Relaxed surfaces of Fe3Ni2Al5 (R-3m)

Miller indices refer to the conventional cell with roughly a = 4.0 Å, c = 24.8 Å. A slab's termination, or an adsorbate's site, needn't be the most stable one. Unless it was free, the lattice is the bulk crystal's, which may come from another functional.

A (11-20) slab (30 Al, 18 Fe and 12 Ni atoms), relaxed in RPBE:
60
Lattice="7.09 0 0 2.3629 8.3423 0 0 0 24.3743" pbc="T T F"
Al 5.898 0.855 6.977
Al 3.534 2.496 6.981
Al 1.181 4.171 6.989
Al 5.919 5.846 6.981
Al 3.555 7.487 6.977
Fe 3.545 0 7.148
Ni 1.175 1.65 7.144
Fe 5.892 3.361 7.124
Fe 3.561 4.982 7.124
Ni 8.278 6.693 7.144
Fe 0 0 9.112
Al 2.365 0.843 9.116
Ni 4.727 1.65 9.139
Al 7.091 2.53 9.112
Fe 2.377 3.337 9.113
Al 4.726 4.171 9.131
Fe 7.076 5.005 9.113
Al 2.362 5.812 9.112
Ni 4.726 6.692 9.139
Al 7.088 7.499 9.116
Al 1.181 4.171 11.149
Fe 3.545 0 11.175
Al 5.913 0.838 11.155
Ni 1.185 1.652 11.167
Al 3.544 2.539 11.159
Fe 5.909 3.322 11.173
Fe 3.544 5.02 11.173
Al 5.909 5.804 11.159
Ni 8.268 6.69 11.167
Al 3.54 7.504 11.155
Fe 0 0 13.2
Al 2.368 0.838 13.219
Ni 4.73 1.652 13.208
Al 7.089 2.539 13.215
Fe 2.364 3.322 13.202
Al 4.726 4.171 13.225
Fe 7.089 5.02 13.202
Al 2.364 5.804 13.215
Ni 4.723 6.69 13.208
Al 7.085 7.504 13.219
Ni 1.182 1.65 15.235
Al 1.181 4.171 15.244
Ni 8.271 6.692 15.235
Fe 3.545 0 15.263
Al 5.91 0.843 15.258
Al 3.546 2.53 15.262
Fe 5.922 3.337 15.261
Fe 3.531 5.005 15.261
Al 5.907 5.812 15.262
Al 3.543 7.499 15.258
Fe 0 0 17.226
Ni 4.72 1.65 17.23
Ni 4.733 6.693 17.23
Fe 2.347 3.361 17.25
Fe 7.106 4.982 17.25
Al 2.353 0.855 17.397
Al 7.079 2.496 17.393
Al 4.726 4.171 17.385
Al 2.374 5.846 17.393
Al 7.1 7.487 17.397

A (11-20) slab with H added as an adsorbate (30 Al, 18 Fe, 1 H and 12 Ni atoms), relaxed in RPBE with the first 30 atoms held:
61
Lattice="7.09 0 0 2.3629 8.3423 0 0 0 24.3743" pbc="T T F"
Al 5.898 0.855 5.727
Al 3.534 2.496 5.731
Al 1.181 4.171 5.739
Al 5.919 5.846 5.731
Al 3.555 7.487 5.727
Fe 3.545 0 5.898
Ni 1.175 1.65 5.894
Fe 5.892 3.361 5.874
Fe 3.561 4.982 5.874
Ni 8.278 6.693 5.894
Fe 0 0 7.862
Al 2.365 0.843 7.866
Ni 4.727 1.65 7.889
Al 7.091 2.53 7.862
Fe 2.377 3.337 7.863
Al 4.726 4.171 7.881
Fe 7.076 5.005 7.863
Al 2.362 5.812 7.862
Ni 4.726 6.692 7.889
Al 7.088 7.499 7.866
Fe 3.545 0 9.925
Al 5.913 0.838 9.905
Ni 1.185 1.652 9.917
Al 3.544 2.539 9.909
Fe 5.909 3.322 9.923
Al 1.181 4.171 9.899
Fe 3.544 5.02 9.923
Al 5.909 5.804 9.909
Ni 8.268 6.69 9.917
Al 3.54 7.504 9.905
Fe 2.361 3.322 11.949
Fe 7.089 0.001 11.952
Al 2.367 0.837 11.968
Ni 4.731 1.652 11.957
Al 7.088 2.538 11.965
Al 4.728 4.171 11.972
Fe 7.091 5.018 11.952
Al 2.363 5.805 11.965
Ni 4.722 6.69 11.96
Al 7.086 7.504 11.971
Fe 3.541 0.005 14.013
Al 5.902 0.848 14.017
Ni 1.179 1.651 13.989
Al 3.543 2.535 13.997
Fe 5.922 3.337 14.011
Al 1.197 4.166 13.998
Fe 3.542 5.009 14.003
Al 5.917 5.817 14.008
Ni 8.272 6.692 13.99
Al 3.536 7.498 14.01
Ni 4.677 1.667 16.004
Fe 2.394 3.316 16.043
Fe 7.132 4.965 15.992
Ni 4.733 6.687 15.974
Fe 9.426 8.334 15.987
Al 2.312 0.818 16.119
Al 4.757 4.212 16.097
Al 2.383 5.824 16.143
Al 7.086 7.477 16.149
Al 7.082 2.495 16.151
H 3.682 2.729 16.985

A (11-20) slab with H added as an adsorbate (30 Al, 18 Fe, 1 H and 12 Ni atoms), relaxed in RPBE with the first 30 atoms held:
61
Lattice="7.09 0 0 2.3629 8.3423 0 0 0 24.3743" pbc="T T F"
Al 5.898 0.855 5.727
Al 3.534 2.496 5.731
Al 1.181 4.171 5.739
Al 5.919 5.846 5.731
Al 3.555 7.487 5.727
Fe 3.545 0 5.898
Ni 1.175 1.65 5.894
Fe 5.892 3.361 5.874
Fe 3.561 4.982 5.874
Ni 8.278 6.693 5.894
Fe 0 0 7.862
Al 2.365 0.843 7.866
Ni 4.727 1.65 7.889
Al 7.091 2.53 7.862
Fe 2.377 3.337 7.863
Al 4.726 4.171 7.881
Fe 7.076 5.005 7.863
Al 2.362 5.812 7.862
Ni 4.726 6.692 7.889
Al 7.088 7.499 7.866
Fe 3.545 0 9.925
Al 5.913 0.838 9.905
Ni 1.185 1.652 9.917
Al 3.544 2.539 9.909
Fe 5.909 3.322 9.923
Al 1.181 4.171 9.899
Fe 3.544 5.02 9.923
Al 5.909 5.804 9.909
Ni 8.268 6.69 9.917
Al 3.54 7.504 9.905
Fe 0.001 0.001 11.952
Al 2.368 0.839 11.97
Ni 4.731 1.653 11.959
Al 7.091 2.538 11.964
Fe 2.364 3.323 11.951
Al 4.727 4.172 11.974
Fe 7.09 5.02 11.952
Al 2.363 5.805 11.964
Ni 4.724 6.69 11.959
Al 7.086 7.504 11.971
Fe 3.548 0.001 14.011
Al 5.907 0.841 14.01
Ni 1.182 1.654 13.989
Al 3.543 2.54 14.011
Fe 5.923 3.332 14.005
Al 1.181 4.171 13.995
Fe 3.53 5.014 14.005
Al 5.914 5.806 14.013
Ni 8.275 6.69 13.991
Al 3.55 7.506 14.009
Fe 0.001 0.002 15.982
Ni 4.697 1.662 15.977
Fe 2.333 3.353 16.028
Fe 7.119 4.986 16.033
Ni 4.757 6.681 15.978
Al 7.059 2.488 16.119
Al 4.725 4.171 16.129
Al 2.401 5.867 16.116
Al 2.351 0.847 16.152
Al 7.105 7.494 16.155
H 1.343 4.385 16.958

A (11-20) slab with H added as an adsorbate (30 Al, 18 Fe, 1 H and 12 Ni atoms), relaxed in RPBE with the first 30 atoms held:
61
Lattice="7.09 0 0 2.3629 8.3423 0 0 0 24.3743" pbc="T T F"
Al 5.898 0.855 5.727
Al 3.534 2.496 5.731
Al 1.181 4.171 5.739
Al 5.919 5.846 5.731
Al 3.555 7.487 5.727
Fe 3.545 0 5.898
Ni 1.175 1.65 5.894
Fe 5.892 3.361 5.874
Fe 3.561 4.982 5.874
Ni 8.278 6.693 5.894
Fe 0 0 7.862
Al 2.365 0.843 7.866
Ni 4.727 1.65 7.889
Al 7.091 2.53 7.862
Fe 2.377 3.337 7.863
Al 4.726 4.171 7.881
Fe 7.076 5.005 7.863
Al 2.362 5.812 7.862
Ni 4.726 6.692 7.889
Al 7.088 7.499 7.866
Fe 3.545 0 9.925
Al 5.913 0.838 9.905
Ni 1.185 1.652 9.917
Al 3.544 2.539 9.909
Fe 5.909 3.322 9.923
Al 1.181 4.171 9.899
Fe 3.544 5.02 9.923
Al 5.909 5.804 9.909
Ni 8.268 6.69 9.917
Al 3.54 7.504 9.905
Fe 0.002 0.002 11.947
Al 2.366 0.842 11.972
Ni 4.731 1.654 11.96
Al 7.092 2.537 11.968
Fe 2.366 3.327 11.955
Al 4.729 4.171 11.974
Fe 7.091 5.019 11.952
Al 2.363 5.806 11.963
Ni 4.722 6.692 11.956
Al 7.085 7.505 11.967
Fe 3.55 0.006 14.009
Al 5.923 0.84 14.003
Ni 1.19 1.663 13.999
Al 3.554 2.539 14.013
Fe 5.926 3.339 14.016
Al 1.189 4.178 13.998
Fe 3.538 5.019 14.004
Al 5.908 5.82 14
Ni 8.27 6.693 13.982
Al 3.542 7.511 14.004
Ni 4.728 1.613 15.963
Fe 2.361 3.326 16.024
Fe 7.063 4.961 15.99
Ni 4.719 6.676 15.962
Fe 9.442 8.314 15.983
Al 2.347 0.831 16.143
Al 4.699 4.163 16.11
Al 2.349 5.803 16.134
Al 7.089 7.461 16.143
Al 7.079 2.481 16.157
H 3.101 3.993 17.255

A (11-20) slab with N added as an adsorbate (30 Al, 18 Fe, 1 N and 12 Ni atoms), relaxed in RPBE with the first 30 atoms held:
61
Lattice="7.09 0 0 2.3629 8.3423 0 0 0 24.3743" pbc="T T F"
Al 5.898 0.855 5.727
Al 3.534 2.496 5.731
Al 1.181 4.171 5.739
Al 5.919 5.846 5.731
Al 3.555 7.487 5.727
Fe 3.545 0 5.898
Ni 1.175 1.65 5.894
Fe 5.892 3.361 5.874
Fe 3.561 4.982 5.874
Ni 8.278 6.693 5.894
Fe 0 0 7.862
Al 2.365 0.843 7.866
Ni 4.727 1.65 7.889
Al 7.091 2.53 7.862
Fe 2.377 3.337 7.863
Al 4.726 4.171 7.881
Fe 7.076 5.005 7.863
Al 2.362 5.812 7.862
Ni 4.726 6.692 7.889
Al 7.088 7.499 7.866
Fe 3.545 0 9.925
Al 5.913 0.838 9.905
Ni 1.185 1.652 9.917
Al 3.544 2.539 9.909
Fe 5.909 3.322 9.923
Al 1.181 4.171 9.899
Fe 3.544 5.02 9.923
Al 5.909 5.804 9.909
Ni 8.268 6.69 9.917
Al 3.54 7.504 9.905
Fe 0 0 11.95
Al 2.367 0.839 11.973
Ni 4.737 1.651 11.954
Al 7.091 2.538 11.965
Fe 2.366 3.318 11.951
Al 4.726 4.171 11.982
Fe 7.087 5.023 11.951
Al 2.362 5.803 11.965
Ni 4.715 6.692 11.954
Al 7.086 7.503 11.973
Al 5.906 0.829 14.003
Ni 1.191 1.67 14.015
Al 3.574 2.523 13.985
Fe 5.945 3.335 14.038
Al 1.182 4.169 13.957
Fe 3.507 5.005 14.038
Al 5.878 5.817 13.985
Ni 8.26 6.669 14.014
Al 3.545 7.51 14.003
Fe 5.907 8.34 14.019
Ni 4.709 1.655 15.976
Ni 4.739 6.683 15.977
Fe 2.362 8.339 15.973
Fe 2.321 3.368 16.063
Al 4.726 4.169 16.104
Fe 7.133 4.971 16.061
Al 2.346 0.834 16.172
Al 7.042 2.44 16.177
Al 2.405 5.897 16.178
Al 7.104 7.504 16.17
N 1.181 4.169 17.075
